Relaxed structures from a DFT study of the reaction BH* → B* + H* (decomposition of an adsorbed fragment; the group's H moves to a surface Ge atom that is three or more bonds from its site) bridging neighbouring atoms of two dimers in one row (Ge and Ge) on otherwise clean Si(001)-2×1, with its top layer of Ge

They can include metastable forms and reference structures, such as a clean host or a free molecule. Learned potentials proposed many of the starting structures, and made any amorphous part.

A slab (BGe16H33Si96), relaxed in r2SCAN+rVV10 with the first 64 atoms held:
146
Lattice="15.3748 0 0 0 15.3748 0 0 0 22.5" pbc="T T F"
H 1.922 0.789 6
H 5.766 0.789 6
H 9.609 0.789 6
H 13.453 0.789 6
H 1.922 3.055 6
H 5.766 3.055 6
H 9.609 3.055 6
H 13.453 3.055 6
H 1.922 4.633 6
H 5.766 4.633 6
H 9.609 4.633 6
H 13.453 4.633 6
H 1.922 6.899 6
H 5.766 6.899 6
H 9.609 6.899 6
H 13.453 6.899 6
H 1.922 8.476 6
H 5.766 8.476 6
H 9.609 8.476 6
H 13.453 8.476 6
H 1.922 10.742 6
H 5.766 10.742 6
H 9.609 10.742 6
H 13.453 10.742 6
H 1.922 12.32 6
H 5.766 12.32 6
H 9.609 12.32 6
H 13.453 12.32 6
H 1.922 14.586 6
H 5.766 14.586 6
H 9.609 14.586 6
H 13.453 14.586 6
Si 1.922 1.922 6.968
Si 5.766 1.922 6.968
Si 9.609 1.922 6.968
Si 13.453 1.922 6.968
Si 1.922 5.766 6.968
Si 5.766 5.766 6.968
Si 9.609 5.766 6.968
Si 13.453 5.766 6.968
Si 1.922 9.609 6.968
Si 5.766 9.609 6.968
Si 9.609 9.609 6.968
Si 13.453 9.609 6.968
Si 1.922 13.453 6.968
Si 5.766 13.453 6.968
Si 9.609 13.453 6.968
Si 13.453 13.453 6.968
Si 0 1.922 8.327
Si 3.844 1.922 8.327
Si 7.687 1.922 8.327
Si 11.531 1.922 8.327
Si 0 5.766 8.327
Si 3.844 5.766 8.327
Si 7.687 5.766 8.327
Si 11.531 5.766 8.327
Si 0 9.609 8.327
Si 3.844 9.609 8.327
Si 7.687 9.609 8.327
Si 11.531 9.609 8.327
Si 0 13.453 8.327
Si 3.844 13.453 8.327
Si 7.687 13.453 8.327
Si 11.531 13.453 8.327
Si 15.329 0.001 9.679
Si 3.902 3.848 9.694
Si 7.678 3.844 9.693
Si 11.564 3.849 9.702
Si 15.353 3.843 9.691
Si 3.854 7.68 9.675
Si 7.659 7.692 9.689
Si 11.562 7.682 9.679
Si 15.336 7.683 9.677
Si 3.87 11.542 9.663
Si 7.67 11.53 9.673
Si 11.576 11.536 9.675
Si 15.356 11.531 9.68
Si 3.868 15.372 9.694
Si 7.637 15.371 9.69
Si 11.532 15.369 9.691
Si 1.901 0.005 10.963
Si 1.944 3.847 10.964
Si 9.615 3.863 11.009
Si 1.905 7.685 10.964
Si 9.619 7.667 10.971
Si 1.935 11.535 10.962
Si 9.63 11.519 10.95
Si 9.576 15.357 10.991
Si 5.755 -0.001 11.146
Si 13.431 0.007 11.105
Si 13.466 3.847 11.133
Si 5.803 3.861 11.139
Si 5.742 7.672 11.091
Si 13.451 7.66 11.107
Si 13.468 11.52 11.108
Si 5.759 11.567 11.069
Si 1.92 1.925 12.301
Si 9.599 1.912 12.319
Si 1.923 5.766 12.306
Si 1.937 9.612 12.294
Si 9.698 9.606 12.287
Si 9.516 13.408 12.317
Si 1.91 13.457 12.296
Si 9.632 5.787 12.363
Si 5.699 9.63 12.396
Si 5.771 1.934 12.532
Si 13.447 1.912 12.521
Si 5.786 5.794 12.55
Si 13.423 5.758 12.541
Si 13.494 9.59 12.483
Si 5.762 13.438 12.541
Si 13.477 13.452 12.481
Si 7.741 9.672 13.507
Si 11.46 13.428 13.719
Si 0.072 1.795 13.794
Si 7.764 1.827 13.817
Si 11.454 2.036 13.811
Si 3.768 2.058 13.798
Si 3.775 5.64 13.795
Si 11.436 5.77 13.841
Si 0.065 5.896 13.788
Si 11.55 9.363 13.794
Si 0.092 9.466 13.783
Si 3.783 9.743 13.785
Si 3.753 13.322 13.788
Si 0.07 13.582 13.797
Si 7.77 5.955 13.887
Si 7.736 13.448 13.88
Ge 2.906 0.004 14.602
Ge 10.49 0.025 14.631
Ge 0.928 3.85 14.605
Ge 2.92 7.691 14.601
Ge 10.657 11.382 14.59
Ge 0.93 11.524 14.595
Ge 8.685 3.879 14.658
Ge 8.639 7.862 15.166
Ge 8.272 11.441 15.231
Ge 0.523 0.003 15.408
Ge 3.312 3.849 15.41
Ge 11.061 3.874 15.368
Ge 11.154 7.62 15.405
Ge 0.534 7.684 15.407
Ge 3.314 11.531 15.403
Ge 8.128 15.349 15.412
B 7.518 9.513 15.537
H 6.347 9.462 15.776

A slab (BGe16H33Si96), relaxed in r2SCAN+rVV10 with the first 64 atoms held:
146
Lattice="15.3748 0 0 0 15.3748 0 0 0 22.5" pbc="T T F"
H 1.922 0.789 6
H 5.766 0.789 6
H 9.609 0.789 6
H 13.453 0.789 6
H 1.922 3.055 6
H 5.766 3.055 6
H 9.609 3.055 6
H 13.453 3.055 6
H 1.922 4.633 6
H 5.766 4.633 6
H 9.609 4.633 6
H 13.453 4.633 6
H 1.922 6.899 6
H 5.766 6.899 6
H 9.609 6.899 6
H 13.453 6.899 6
H 1.922 8.476 6
H 5.766 8.476 6
H 9.609 8.476 6
H 13.453 8.476 6
H 1.922 10.742 6
H 5.766 10.742 6
H 9.609 10.742 6
H 13.453 10.742 6
H 1.922 12.32 6
H 5.766 12.32 6
H 9.609 12.32 6
H 13.453 12.32 6
H 1.922 14.586 6
H 5.766 14.586 6
H 9.609 14.586 6
H 13.453 14.586 6
Si 1.922 1.922 6.968
Si 5.766 1.922 6.968
Si 9.609 1.922 6.968
Si 13.453 1.922 6.968
Si 1.922 5.766 6.968
Si 5.766 5.766 6.968
Si 9.609 5.766 6.968
Si 13.453 5.766 6.968
Si 1.922 9.609 6.968
Si 5.766 9.609 6.968
Si 9.609 9.609 6.968
Si 13.453 9.609 6.968
Si 1.922 13.453 6.968
Si 5.766 13.453 6.968
Si 9.609 13.453 6.968
Si 13.453 13.453 6.968
Si 0 1.922 8.327
Si 3.844 1.922 8.327
Si 7.687 1.922 8.327
Si 11.531 1.922 8.327
Si 0 5.766 8.327
Si 3.844 5.766 8.327
Si 7.687 5.766 8.327
Si 11.531 5.766 8.327
Si 0 9.609 8.327
Si 3.844 9.609 8.327
Si 7.687 9.609 8.327
Si 11.531 9.609 8.327
Si 0 13.453 8.327
Si 3.844 13.453 8.327
Si 7.687 13.453 8.327
Si 11.531 13.453 8.327
Si 15.318 0 9.686
Si 3.891 3.846 9.69
Si 7.669 3.844 9.686
Si 11.562 3.849 9.697
Si 15.349 3.844 9.687
Si 3.85 7.683 9.674
Si 7.653 7.688 9.681
Si 11.571 7.676 9.662
Si 15.326 7.686 9.685
Si 3.887 11.535 9.677
Si 7.675 11.534 9.676
Si 11.596 11.54 9.669
Si 15.363 11.531 9.684
Si 3.863 15.371 9.696
Si 7.641 15.373 9.695
Si 11.529 15.371 9.695
Si 9.627 7.678 10.93
Si 9.645 11.557 10.93
Si 1.895 -0.001 10.965
Si 1.936 3.842 10.963
Si 9.606 3.855 10.991
Si 1.901 7.687 10.966
Si 1.946 11.532 10.965
Si 9.576 15.355 11.003
Si 13.419 -0.001 11.122
Si 5.793 3.842 11.13
Si 13.462 3.846 11.128
Si 5.74 7.679 11.09
Si 13.433 7.683 11.122
Si 5.781 11.546 11.101
Si 13.479 11.535 11.116
Si 5.754 15.365 11.143
Si 9.752 9.621 12.189
Si 1.915 1.922 12.302
Si 9.602 1.923 12.317
Si 1.906 5.764 12.299
Si 9.61 5.794 12.316
Si 1.936 9.61 12.302
Si 9.572 13.421 12.343
Si 1.912 13.453 12.304
Si 5.765 1.922 12.532
Si 13.438 1.921 12.522
Si 5.734 5.783 12.519
Si 13.424 5.765 12.53
Si 5.732 9.605 12.451
Si 13.455 9.612 12.507
Si 13.432 13.451 12.516
Si 5.77 13.433 12.553
Si 7.855 9.605 13.465
Si 0.063 1.792 13.792
Si 7.759 1.788 13.815
Si 11.445 2.041 13.813
Si 3.761 2.052 13.797
Si 3.746 5.637 13.798
Si 11.41 5.681 13.81
Si 0.057 5.895 13.793
Si 7.733 5.866 13.805
Si 0.077 9.482 13.782
Si 3.783 9.743 13.805
Si 11.463 9.739 13.787
Si 3.759 13.321 13.799
Si 11.437 13.299 13.801
Si 0.057 13.58 13.792
Si 7.767 13.502 13.861
Ge 2.9 0 14.606
Ge 0.922 3.844 14.604
Ge 2.902 7.695 14.605
Ge 0.927 11.532 14.602
Ge 10.583 15.353 14.606
Ge 8.661 3.825 14.675
Ge 10.976 7.731 14.958
Ge 8.447 7.779 15.11
Ge 8.43 11.467 15.064
Ge 3.306 3.843 15.414
Ge 11.044 3.859 15.412
Ge 0.518 7.692 15.402
Ge 3.312 11.534 15.417
Ge 11.028 11.492 15.418
Ge 0.516 15.373 15.403
Ge 8.209 15.352 15.423
B 7.882 9.643 15.546
H 11.426 7.749 16.429

A slab (BGe16H33Si96), relaxed in r2SCAN+rVV10 with the first 64 atoms held:
146
Lattice="15.3748 0 0 0 15.3748 0 0 0 22.5" pbc="T T F"
H 1.922 0.789 6
H 5.766 0.789 6
H 9.609 0.789 6
H 13.453 0.789 6
H 1.922 3.055 6
H 5.766 3.055 6
H 9.609 3.055 6
H 13.453 3.055 6
H 1.922 4.633 6
H 5.766 4.633 6
H 9.609 4.633 6
H 13.453 4.633 6
H 1.922 6.899 6
H 5.766 6.899 6
H 9.609 6.899 6
H 13.453 6.899 6
H 1.922 8.476 6
H 5.766 8.476 6
H 9.609 8.476 6
H 13.453 8.476 6
H 1.922 10.742 6
H 5.766 10.742 6
H 9.609 10.742 6
H 13.453 10.742 6
H 1.922 12.32 6
H 5.766 12.32 6
H 9.609 12.32 6
H 13.453 12.32 6
H 1.922 14.586 6
H 5.766 14.586 6
H 9.609 14.586 6
H 13.453 14.586 6
Si 1.922 1.922 6.968
Si 5.766 1.922 6.968
Si 9.609 1.922 6.968
Si 13.453 1.922 6.968
Si 1.922 5.766 6.968
Si 5.766 5.766 6.968
Si 9.609 5.766 6.968
Si 13.453 5.766 6.968
Si 1.922 9.609 6.968
Si 5.766 9.609 6.968
Si 9.609 9.609 6.968
Si 13.453 9.609 6.968
Si 1.922 13.453 6.968
Si 5.766 13.453 6.968
Si 9.609 13.453 6.968
Si 13.453 13.453 6.968
Si 0 1.922 8.327
Si 3.844 1.922 8.327
Si 7.687 1.922 8.327
Si 11.531 1.922 8.327
Si 0 5.766 8.327
Si 3.844 5.766 8.327
Si 7.687 5.766 8.327
Si 11.531 5.766 8.327
Si 0 9.609 8.327
Si 3.844 9.609 8.327
Si 7.687 9.609 8.327
Si 11.531 9.609 8.327
Si 0 13.453 8.327
Si 3.844 13.453 8.327
Si 7.687 13.453 8.327
Si 11.531 13.453 8.327
Si 7.64 -0.001 9.691
Si 15.324 0.001 9.683
Si 3.894 3.847 9.692
Si 7.676 3.844 9.691
Si 11.562 3.849 9.701
Si 15.346 3.845 9.691
Si 3.85 7.683 9.677
Si 7.644 7.687 9.676
Si 11.568 7.677 9.664
Si 15.327 7.685 9.683
Si 3.886 11.536 9.675
Si 7.678 11.531 9.678
Si 11.594 11.541 9.667
Si 15.36 11.531 9.686
Si 3.864 15.373 9.694
Si 11.533 15.37 9.69
Si 9.612 7.657 10.92
Si 9.651 11.534 10.935
Si 1.898 0.002 10.966
Si 1.936 3.845 10.963
Si 9.612 3.86 11.006
Si 1.899 7.687 10.966
Si 1.944 11.532 10.965
Si 9.579 15.359 10.992
Si 5.753 -0.001 11.141
Si 13.424 0.007 11.115
Si 5.797 3.851 11.133
Si 13.458 3.855 11.138
Si 5.738 7.68 11.096
Si 13.438 7.675 11.119
Si 5.781 11.547 11.097
Si 13.472 11.526 11.119
Si 9.754 9.584 12.187
Si 1.917 1.925 12.302
Si 9.601 1.915 12.32
Si 1.905 5.765 12.303
Si 9.624 5.8 12.336
Si 1.935 9.61 12.302
Si 9.56 13.418 12.316
Si 1.913 13.454 12.3
Si 5.767 1.931 12.535
Si 13.441 1.921 12.523
Si 5.744 5.788 12.533
Si 13.4 5.772 12.547
Si 5.73 9.61 12.453
Si 13.454 9.602 12.507
Si 5.762 13.44 12.54
Si 13.457 13.455 12.501
Si 7.856 9.606 13.463
Si 0.067 1.796 13.793
Si 7.764 1.815 13.817
Si 3.763 2.06 13.799
Si 11.45 2.059 13.818
Si 3.748 5.641 13.8
Si 11.399 5.813 13.848
Si 0.047 5.899 13.788
Si 7.746 5.885 13.824
Si 11.463 9.449 13.785
Si 0.076 9.476 13.784
Si 3.781 9.742 13.805
Si 3.757 13.325 13.796
Si 11.441 13.413 13.752
Si 7.756 13.517 13.844
Si 0.068 13.582 13.797
Ge 2.904 0.006 14.604
Ge 10.534 0.039 14.642
Ge 0.918 3.852 14.603
Ge 2.899 7.695 14.61
Ge 0.929 11.526 14.601
Ge 8.688 3.85 14.679
Ge 10.889 11.431 14.97
Ge 8.364 11.472 15.04
Ge 8.519 7.785 15.126
Ge 0.522 0.004 15.407
Ge 3.302 3.848 15.415
Ge 11.063 3.906 15.37
Ge 0.514 7.689 15.405
Ge 11.118 7.685 15.415
Ge 3.313 11.536 15.415
Ge 8.159 15.363 15.428
B 7.881 9.603 15.55
H 11.357 11.48 16.432

A slab (BGe16H33Si96), relaxed in r2SCAN+rVV10 with the first 64 atoms held:
146
Lattice="15.3748 0 0 0 15.3748 0 0 0 22.5" pbc="T T F"
H 1.922 0.789 6
H 5.766 0.789 6
H 9.609 0.789 6
H 13.453 0.789 6
H 1.922 3.055 6
H 5.766 3.055 6
H 9.609 3.055 6
H 13.453 3.055 6
H 1.922 4.633 6
H 5.766 4.633 6
H 9.609 4.633 6
H 13.453 4.633 6
H 1.922 6.899 6
H 5.766 6.899 6
H 9.609 6.899 6
H 13.453 6.899 6
H 1.922 8.476 6
H 5.766 8.476 6
H 9.609 8.476 6
H 13.453 8.476 6
H 1.922 10.742 6
H 5.766 10.742 6
H 9.609 10.742 6
H 13.453 10.742 6
H 1.922 12.32 6
H 5.766 12.32 6
H 9.609 12.32 6
H 13.453 12.32 6
H 1.922 14.586 6
H 5.766 14.586 6
H 9.609 14.586 6
H 13.453 14.586 6
Si 1.922 1.922 6.968
Si 5.766 1.922 6.968
Si 9.609 1.922 6.968
Si 13.453 1.922 6.968
Si 1.922 5.766 6.968
Si 5.766 5.766 6.968
Si 9.609 5.766 6.968
Si 13.453 5.766 6.968
Si 1.922 9.609 6.968
Si 5.766 9.609 6.968
Si 9.609 9.609 6.968
Si 13.453 9.609 6.968
Si 1.922 13.453 6.968
Si 5.766 13.453 6.968
Si 9.609 13.453 6.968
Si 13.453 13.453 6.968
Si 0 1.922 8.327
Si 3.844 1.922 8.327
Si 7.687 1.922 8.327
Si 11.531 1.922 8.327
Si 0 5.766 8.327
Si 3.844 5.766 8.327
Si 7.687 5.766 8.327
Si 11.531 5.766 8.327
Si 0 9.609 8.327
Si 3.844 9.609 8.327
Si 7.687 9.609 8.327
Si 11.531 9.609 8.327
Si 0 13.453 8.327
Si 3.844 13.453 8.327
Si 7.687 13.453 8.327
Si 11.531 13.453 8.327
Si 7.636 -0.001 9.694
Si 15.324 0 9.685
Si 3.881 3.845 9.69
Si 7.66 3.848 9.692
Si 11.573 3.849 9.697
Si 15.361 3.842 9.683
Si 3.842 7.683 9.676
Si 7.638 7.689 9.681
Si 11.58 7.676 9.661
Si 15.338 7.687 9.683
Si 0 11.535 9.679
Si 3.876 11.535 9.677
Si 7.664 11.529 9.682
Si 11.603 11.537 9.672
Si 3.858 15.37 9.69
Si 11.535 15.373 9.699
Si 9.625 7.676 10.91
Si 9.647 11.556 10.927
Si 1.931 3.849 10.976
Si 9.613 3.846 10.985
Si 1.9 7.684 10.979
Si 1.94 11.523 10.978
Si 1.899 15.371 10.965
Si 9.573 15.359 10.998
Si 13.426 0.004 11.125
Si 5.779 3.845 11.133
Si 13.477 3.842 11.123
Si 5.73 7.679 11.1
Si 13.443 7.684 11.116
Si 5.767 11.538 11.104
Si 13.492 11.546 11.11
Si 5.747 15.361 11.138
Si 9.725 9.604 12.195
Si 1.915 1.916 12.295
Si 9.598 1.924 12.329
Si 1.928 5.761 12.313
Si 9.585 5.803 12.31
Si 1.956 9.607 12.308
Si 9.578 13.42 12.335
Si 1.915 13.454 12.304
Si 5.739 1.916 12.524
Si 13.462 1.927 12.529
Si 5.67 5.779 12.529
Si 13.487 5.766 12.519
Si 5.668 9.606 12.47
Si 13.518 9.619 12.493
Si 5.748 13.429 12.545
Si 13.46 13.458 12.52
Si 7.807 9.587 13.459
Si 0.086 1.807 13.802
Si 7.729 1.762 13.81
Si 3.747 2.052 13.802
Si 11.459 2.062 13.81
Si 11.461 5.632 13.772
Si 3.698 5.71 13.832
Si 7.69 5.835 13.771
Si 0.093 5.926 13.82
Si 0.114 9.47 13.803
Si 3.728 9.661 13.834
Si 11.52 9.852 13.755
Si 3.75 13.313 13.812
Si 11.447 13.341 13.784
Si 7.757 13.494 13.832
Si 0.078 13.584 13.809
Ge 10.786 7.766 14.519
Ge 10.577 0.01 14.61
Ge 0.958 3.866 14.599
Ge 0.962 11.529 14.598
Ge 2.901 15.371 14.611
Ge 8.611 3.799 14.668
Ge 3.132 7.687 15.046
Ge 8.368 7.735 15.137
Ge 8.424 11.476 15.076
Ge 0.519 0.009 15.416
Ge 3.327 3.859 15.395
Ge 11.008 3.866 15.421
Ge 0.581 7.701 15.431
Ge 3.331 11.507 15.398
Ge 11.034 11.549 15.429
Ge 8.2 15.332 15.415
B 7.906 9.645 15.513
H 3.83 7.685 16.422

A slab (BGe16H35Si96), relaxed in r2SCAN+rVV10 with the first 64 atoms held:
148
Lattice="15.3748 0 0 0 15.3748 0 0 0 22.5" pbc="T T F"
H 1.922 0.789 6
H 5.766 0.789 6
H 9.609 0.789 6
H 13.453 0.789 6
H 1.922 3.055 6
H 5.766 3.055 6
H 9.609 3.055 6
H 13.453 3.055 6
H 1.922 4.633 6
H 5.766 4.633 6
H 9.609 4.633 6
H 13.453 4.633 6
H 1.922 6.899 6
H 5.766 6.899 6
H 9.609 6.899 6
H 13.453 6.899 6
H 1.922 8.476 6
H 5.766 8.476 6
H 9.609 8.476 6
H 13.453 8.476 6
H 1.922 10.742 6
H 5.766 10.742 6
H 9.609 10.742 6
H 13.453 10.742 6
H 1.922 12.32 6
H 5.766 12.32 6
H 9.609 12.32 6
H 13.453 12.32 6
H 1.922 14.586 6
H 5.766 14.586 6
H 9.609 14.586 6
H 13.453 14.586 6
Si 1.922 1.922 6.968
Si 5.766 1.922 6.968
Si 9.609 1.922 6.968
Si 13.453 1.922 6.968
Si 1.922 5.766 6.968
Si 5.766 5.766 6.968
Si 9.609 5.766 6.968
Si 13.453 5.766 6.968
Si 1.922 9.609 6.968
Si 5.766 9.609 6.968
Si 9.609 9.609 6.968
Si 13.453 9.609 6.968
Si 1.922 13.453 6.968
Si 5.766 13.453 6.968
Si 9.609 13.453 6.968
Si 13.453 13.453 6.968
Si 0 1.922 8.327
Si 3.844 1.922 8.327
Si 7.687 1.922 8.327
Si 11.531 1.922 8.327
Si 0 5.766 8.327
Si 3.844 5.766 8.327
Si 7.687 5.766 8.327
Si 11.531 5.766 8.327
Si 0 9.609 8.327
Si 3.844 9.609 8.327
Si 7.687 9.609 8.327
Si 11.531 9.609 8.327
Si 0 13.453 8.327
Si 3.844 13.453 8.327
Si 7.687 13.453 8.327
Si 11.531 13.453 8.327
Si 15.326 0.001 9.683
Si 3.898 3.848 9.693
Si 7.674 3.844 9.689
Si 11.563 3.849 9.7
Si 15.352 3.844 9.689
Si 3.846 7.679 9.671
Si 7.649 7.686 9.68
Si 11.557 7.679 9.673
Si 15.329 7.684 9.68
Si 3.88 11.54 9.669
Si 7.674 11.533 9.675
Si 11.584 11.537 9.675
Si 15.363 11.534 9.68
Si 3.87 15.371 9.697
Si 7.642 15.373 9.694
Si 11.531 15.37 9.694
Si 9.635 11.536 10.946
Si 1.901 0.002 10.964
Si 1.941 3.844 10.964
Si 9.61 3.857 11
Si 1.9 7.686 10.964
Si 9.606 7.67 10.951
Si 1.944 11.535 10.963
Si 9.578 15.353 11.001
Si 13.427 0.008 11.114
Si 13.466 3.848 11.131
Si 5.8 3.851 11.137
Si 5.733 7.669 11.082
Si 13.439 7.674 11.11
Si 13.479 11.537 11.108
Si 5.771 11.558 11.082
Si 5.759 15.363 11.149
Si 9.703 9.604 12.234
Si 1.92 1.923 12.301
Si 9.602 1.917 12.32
Si 1.916 5.765 12.302
Si 9.607 5.787 12.343
Si 1.943 9.612 12.296
Si 9.553 13.416 12.333
Si 1.92 13.455 12.301
Si 5.718 9.612 12.404
Si 5.771 1.925 12.533
Si 13.444 1.921 12.525
Si 5.763 5.789 12.536
Si 13.431 5.766 12.534
Si 13.502 9.608 12.482
Si 13.463 13.459 12.502
Si 5.786 13.43 12.556
Si 7.777 9.617 13.494
Si 11.503 9.605 13.717
Si 0.071 1.796 13.793
Si 7.764 1.809 13.82
Si 3.767 2.053 13.797
Si 11.45 2.06 13.817
Si 3.763 5.638 13.795
Si 11.425 5.688 13.816
Si 0.065 5.9 13.794
Si 0.098 9.481 13.783
Si 3.794 9.743 13.785
Si 3.768 13.32 13.793
Si 11.45 13.419 13.752
Si 0.073 13.586 13.796
Si 7.744 5.928 13.864
Si 7.772 13.439 13.891
Ge 10.536 0.04 14.641
Ge 0.929 3.849 14.603
Ge 2.92 7.696 14.598
Ge 0.943 11.535 14.6
Ge 2.91 15.373 14.605
Ge 8.657 3.86 14.669
Ge 10.942 7.697 15.002
Ge 10.868 11.486 15.018
Ge 8.464 7.844 15.193
Ge 8.388 11.423 15.153
Ge 0.527 0.004 15.407
Ge 3.312 3.846 15.41
Ge 11.043 3.869 15.412
Ge 0.537 7.694 15.405
Ge 3.327 11.529 15.406
Ge 8.168 15.347 15.419
B 7.509 9.617 15.563
H 6.329 9.596 15.754
H 11.515 7.754 16.427
H 11.49 11.49 16.422

A slab (BGe16H33Si96), relaxed in r2SCAN+rVV10 with the first 64 atoms held:
146
Lattice="15.3748 0 0 0 15.3748 0 0 0 22.5" pbc="T T F"
H 1.922 0.789 6
H 5.766 0.789 6
H 9.609 0.789 6
H 13.453 0.789 6
H 1.922 3.055 6
H 5.766 3.055 6
H 9.609 3.055 6
H 13.453 3.055 6
H 1.922 4.633 6
H 5.766 4.633 6
H 9.609 4.633 6
H 13.453 4.633 6
H 1.922 6.899 6
H 5.766 6.899 6
H 9.609 6.899 6
H 13.453 6.899 6
H 1.922 8.476 6
H 5.766 8.476 6
H 9.609 8.476 6
H 13.453 8.476 6
H 1.922 10.742 6
H 5.766 10.742 6
H 9.609 10.742 6
H 13.453 10.742 6
H 1.922 12.32 6
H 5.766 12.32 6
H 9.609 12.32 6
H 13.453 12.32 6
H 1.922 14.586 6
H 5.766 14.586 6
H 9.609 14.586 6
H 13.453 14.586 6
Si 1.922 1.922 6.968
Si 5.766 1.922 6.968
Si 9.609 1.922 6.968
Si 13.453 1.922 6.968
Si 1.922 5.766 6.968
Si 5.766 5.766 6.968
Si 9.609 5.766 6.968
Si 13.453 5.766 6.968
Si 1.922 9.609 6.968
Si 5.766 9.609 6.968
Si 9.609 9.609 6.968
Si 13.453 9.609 6.968
Si 1.922 13.453 6.968
Si 5.766 13.453 6.968
Si 9.609 13.453 6.968
Si 13.453 13.453 6.968
Si 0 1.922 8.327
Si 3.844 1.922 8.327
Si 7.687 1.922 8.327
Si 11.531 1.922 8.327
Si 0 5.766 8.327
Si 3.844 5.766 8.327
Si 7.687 5.766 8.327
Si 11.531 5.766 8.327
Si 0 9.609 8.327
Si 3.844 9.609 8.327
Si 7.687 9.609 8.327
Si 11.531 9.609 8.327
Si 0 13.453 8.327
Si 3.844 13.453 8.327
Si 7.687 13.453 8.327
Si 11.531 13.453 8.327
Si 15.327 0.002 9.681
Si 3.897 3.847 9.691
Si 7.671 3.845 9.687
Si 11.562 3.85 9.7
Si 15.354 3.843 9.687
Si 3.846 7.678 9.668
Si 7.654 7.688 9.686
Si 11.555 7.681 9.677
Si 15.331 7.683 9.678
Si 3.88 11.541 9.666
Si 7.679 11.531 9.68
Si 11.581 11.536 9.679
Si 15.365 11.534 9.678
Si 3.87 15.371 9.696
Si 7.641 15.372 9.693
Si 11.53 15.37 9.694
Si 1.902 0.002 10.963
Si 1.941 3.843 10.963
Si 9.606 3.859 10.999
Si 1.902 7.685 10.963
Si 9.612 7.681 10.971
Si 1.945 11.535 10.961
Si 9.638 11.539 10.966
Si 9.575 15.354 10.999
Si 13.429 0.01 11.11
Si 5.797 3.849 11.134
Si 13.468 3.844 11.126
Si 5.731 7.665 11.078
Si 13.441 7.672 11.107
Si 13.482 11.538 11.103
Si 5.77 11.56 11.079
Si 5.758 15.363 11.147
Si 1.919 1.922 12.301
Si 9.599 1.92 12.313
Si 1.916 5.764 12.301
Si 9.6 5.791 12.349
Si 1.944 9.611 12.292
Si 9.694 9.612 12.278
Si 9.549 13.422 12.347
Si 1.922 13.455 12.3
Si 5.703 9.61 12.392
Si 5.769 1.924 12.53
Si 13.444 1.92 12.522
Si 5.759 5.784 12.532
Si 13.441 5.762 12.525
Si 13.517 9.608 12.472
Si 13.475 13.461 12.495
Si 5.784 13.431 12.554
Si 7.743 9.614 13.498
Si 11.543 9.607 13.735
Si 11.471 13.42 13.75
Si 0.07 1.795 13.793
Si 7.762 1.802 13.814
Si 11.445 2.049 13.802
Si 3.767 2.052 13.796
Si 3.761 5.635 13.794
Si 11.44 5.657 13.804
Si 0.068 5.898 13.794
Si 0.104 9.48 13.782
Si 3.79 9.741 13.784
Si 3.769 13.32 13.793
Si 0.078 13.587 13.796
Si 7.734 5.924 13.866
Si 7.763 13.445 13.896
Ge 10.546 0.027 14.639
Ge 0.929 3.847 14.604
Ge 2.919 7.693 14.597
Ge 0.945 11.535 14.598
Ge 2.911 15.372 14.605
Ge 8.652 3.854 14.661
Ge 10.922 7.679 14.946
Ge 10.857 11.494 15
Ge 8.449 7.841 15.196
Ge 8.366 11.423 15.151
Ge 0.527 0.005 15.408
Ge 3.312 3.843 15.41
Ge 11.039 3.85 15.405
Ge 0.536 7.693 15.406
Ge 3.329 11.527 15.405
Ge 8.175 15.35 15.424
B 7.493 9.617 15.558
H 6.317 9.592 15.779
